Relaxed surfaces of Pd6Sn2Si (P-62m)

Miller indices refer to the conventional cell with roughly a = 6.9 Å, c = 3.5 Å. A slab's termination, or an adsorbate's site, needn't be the most stable one. Unless it was free, the lattice is the bulk crystal's, which may come from another functional.

A (10-10) slab (12 Pd, 2 Si and 4 Sn atoms), relaxed in RPBE:
18
Lattice="3.5062 0 0 0 7.0796 0 0 0 25.068" pbc="T T F"
Pd 1.753 2.12 7.333
Sn 0 0.014 7.351
Pd 0 4.397 7.98
Si 1.753 3.56 9.449
Pd 1.753 6.222 9.437
Pd 0 1.818 9.52
Pd 0 4.417 10.982
Sn 0 0.005 11.494
Pd 1.753 2.225 11.828
Pd 1.753 5.764 13.24
Sn 0 3.545 13.574
Pd 0 0.878 14.086
Pd 0 5.358 15.548
Si 1.753 0.02 15.619
Pd 1.753 2.682 15.631
Pd 0 0.858 17.088
Sn 0 3.554 17.717
Pd 1.753 5.659 17.735

A (10-10) slab with O added as an adsorbate (1 O, 24 Pd, 4 Si and 8 Sn atoms), relaxed in RPBE with the first 24 atoms held:
37
Lattice="7.0125 0 0 0 7.0796 0 0 0 25.068" pbc="T T F"
Sn 0 0.014 6.101
Sn 3.506 0.014 6.101
Pd 1.753 2.12 6.083
Pd 5.259 2.12 6.083
Pd 0 4.397 6.73
Pd 3.506 4.397 6.73
Si 1.753 3.56 8.199
Si 5.259 3.56 8.199
Pd 1.753 6.222 8.187
Pd 5.259 6.222 8.187
Pd 0 1.818 8.27
Pd 3.506 1.818 8.27
Pd 0 4.417 9.732
Pd 3.506 4.417 9.732
Sn 0 0.005 10.244
Sn 3.506 0.005 10.244
Pd 1.753 2.225 10.578
Pd 5.259 2.225 10.578
Pd 1.753 5.764 11.99
Pd 5.259 5.764 11.99
Sn 0 3.545 12.324
Sn 3.506 3.545 12.324
Pd 0 0.878 12.836
Pd 3.506 0.878 12.836
Pd 1.753 2.75 14.29
Pd 3.602 5.357 14.318
Pd 6.917 5.357 14.317
Si 1.753 6.986 14.302
Pd 5.259 2.693 14.408
Si 5.259 0.136 14.474
Pd 0.147 0.918 15.814
Pd 3.359 0.917 15.814
Sn 3.561 3.581 16.54
Sn 6.957 3.581 16.54
Pd 1.753 5.617 16.463
Pd 5.26 5.959 16.539
O 5.259 3.855 17.744

A (10-10) slab with O added as an adsorbate (1 O, 24 Pd, 4 Si and 8 Sn atoms), relaxed in RPBE with the first 24 atoms held:
37
Lattice="7.0125 0 0 0 7.0796 0 0 0 25.068" pbc="T T F"
Sn 0 0.014 6.101
Sn 3.506 0.014 6.101
Pd 1.753 2.12 6.083
Pd 5.259 2.12 6.083
Pd 0 4.397 6.73
Pd 3.506 4.397 6.73
Si 1.753 3.56 8.199
Si 5.259 3.56 8.199
Pd 1.753 6.222 8.187
Pd 5.259 6.222 8.187
Pd 0 1.818 8.27
Pd 3.506 1.818 8.27
Pd 0 4.417 9.732
Pd 3.506 4.417 9.732
Sn 0 0.005 10.244
Sn 3.506 0.005 10.244
Pd 1.753 2.225 10.578
Pd 5.259 2.225 10.578
Pd 1.753 5.764 11.99
Pd 5.259 5.764 11.99
Sn 0 3.545 12.324
Sn 3.506 3.545 12.324
Pd 0 0.878 12.836
Pd 3.506 0.878 12.836
Pd 0 5.343 14.326
Pd 3.506 5.36 14.266
Si 1.752 0.003 14.351
Si 5.261 0.003 14.351
Pd 1.744 2.701 14.387
Pd 5.269 2.701 14.387
Pd 0 0.833 15.803
Pd 3.506 0.843 15.803
Sn 3.506 3.524 16.458
Pd 1.857 5.668 16.5
Pd 5.156 5.668 16.5
Sn 0 3.724 16.634
O 0 1.978 17.561

A (10-10) slab with CO added as an adsorbate (1 C, 1 O, 24 Pd, 4 Si and 8 Sn atoms), relaxed in RPBE with the first 24 atoms held:
38
Lattice="7.0125 0 0 0 7.0796 0 0 0 25.068" pbc="T T F"
Sn 0 0.014 6.101
Sn 3.506 0.014 6.101
Pd 1.753 2.12 6.083
Pd 5.259 2.12 6.083
Pd 0 4.397 6.73
Pd 3.506 4.397 6.73
Si 1.753 3.56 8.199
Si 5.259 3.56 8.199
Pd 1.753 6.222 8.187
Pd 5.259 6.222 8.187
Pd 0 1.818 8.27
Pd 3.506 1.818 8.27
Pd 0 4.417 9.732
Pd 3.506 4.417 9.732
Sn 0 0.005 10.244
Sn 3.506 0.005 10.244
Pd 1.753 2.225 10.578
Pd 5.259 2.225 10.578
Pd 1.753 5.764 11.99
Pd 5.259 5.764 11.99
Sn 0 3.545 12.324
Sn 3.506 3.545 12.324
Pd 0 0.878 12.836
Pd 3.506 0.878 12.836
Pd 1.753 2.696 14.343
Pd 3.658 5.347 14.335
Pd 6.861 5.347 14.335
Si 1.753 6.99 14.311
Si 5.259 0.11 14.411
Pd 5.259 2.67 14.408
Pd 0.079 0.843 15.826
Pd 3.427 0.843 15.826
Pd 1.753 5.582 16.401
Sn 3.508 3.517 16.455
Sn 7.011 3.517 16.455
Pd 5.259 5.76 16.726
C 5.259 6.039 18.64
O 5.259 6.273 19.771

A (10-10) slab with CO added as an adsorbate (1 C, 1 O, 24 Pd, 4 Si and 8 Sn atoms), relaxed in RPBE with the first 24 atoms held:
38
Lattice="7.0125 0 0 0 7.0796 0 0 0 25.068" pbc="T T F"
Sn 0 0.014 6.101
Sn 3.506 0.014 6.101
Pd 1.753 2.12 6.083
Pd 5.259 2.12 6.083
Pd 0 4.397 6.73
Pd 3.506 4.397 6.73
Si 1.753 3.56 8.199
Si 5.259 3.56 8.199
Pd 1.753 6.222 8.187
Pd 5.259 6.222 8.187
Pd 0 1.818 8.27
Pd 3.506 1.818 8.27
Pd 0 4.417 9.732
Pd 3.506 4.417 9.732
Sn 0 0.005 10.244
Sn 3.506 0.005 10.244
Pd 1.753 2.225 10.578
Pd 5.259 2.225 10.578
Pd 1.753 5.764 11.99
Pd 5.259 5.764 11.99
Sn 0 3.545 12.324
Sn 3.506 3.545 12.324
Pd 0 0.878 12.836
Pd 3.506 0.878 12.836
Si 5.268 0.068 14.33
Pd 6.927 5.346 14.328
Pd 3.557 5.363 14.284
Si 1.743 7.058 14.346
Pd 1.786 2.684 14.406
Pd 5.247 2.684 14.365
Pd 0.025 0.869 15.806
Pd 3.51 0.86 15.948
Pd 1.729 5.622 16.44
Sn 3.515 3.555 16.477
Sn 6.941 3.565 16.506
Pd 5.195 5.8 16.61
C 4.146 0.074 17.786
O 4.06 0.254 18.94

A (10-10) slab with CO added as an adsorbate (1 C, 1 O, 24 Pd, 4 Si and 8 Sn atoms), relaxed in RPBE with the first 24 atoms held:
38
Lattice="7.0125 0 0 0 7.0796 0 0 0 25.068" pbc="T T F"
Sn 0 0.014 6.101
Sn 3.506 0.014 6.101
Pd 1.753 2.12 6.083
Pd 5.259 2.12 6.083
Pd 0 4.397 6.73
Pd 3.506 4.397 6.73
Si 1.753 3.56 8.199
Si 5.259 3.56 8.199
Pd 1.753 6.222 8.187
Pd 5.259 6.222 8.187
Pd 0 1.818 8.27
Pd 3.506 1.818 8.27
Pd 0 4.417 9.732
Pd 3.506 4.417 9.732
Sn 0 0.005 10.244
Sn 3.506 0.005 10.244
Pd 1.753 2.225 10.578
Pd 5.259 2.225 10.578
Pd 1.753 5.764 11.99
Pd 5.259 5.764 11.99
Sn 0 3.545 12.324
Sn 3.506 3.545 12.324
Pd 0 0.878 12.836
Pd 3.506 0.878 12.836
Si 1.775 0.021 14.335
Si 5.238 0.021 14.335
Pd 0 5.349 14.261
Pd 1.762 2.693 14.38
Pd 5.251 2.693 14.38
Pd 3.506 5.34 14.394
Pd 3.506 0.854 15.82
Pd 0 0.875 15.86
Sn 0 3.489 16.452
Sn 3.506 3.587 16.551
Pd 1.59 5.738 16.575
Pd 5.423 5.738 16.575
C 0 6.824 17.649
O 0 7.019 18.815
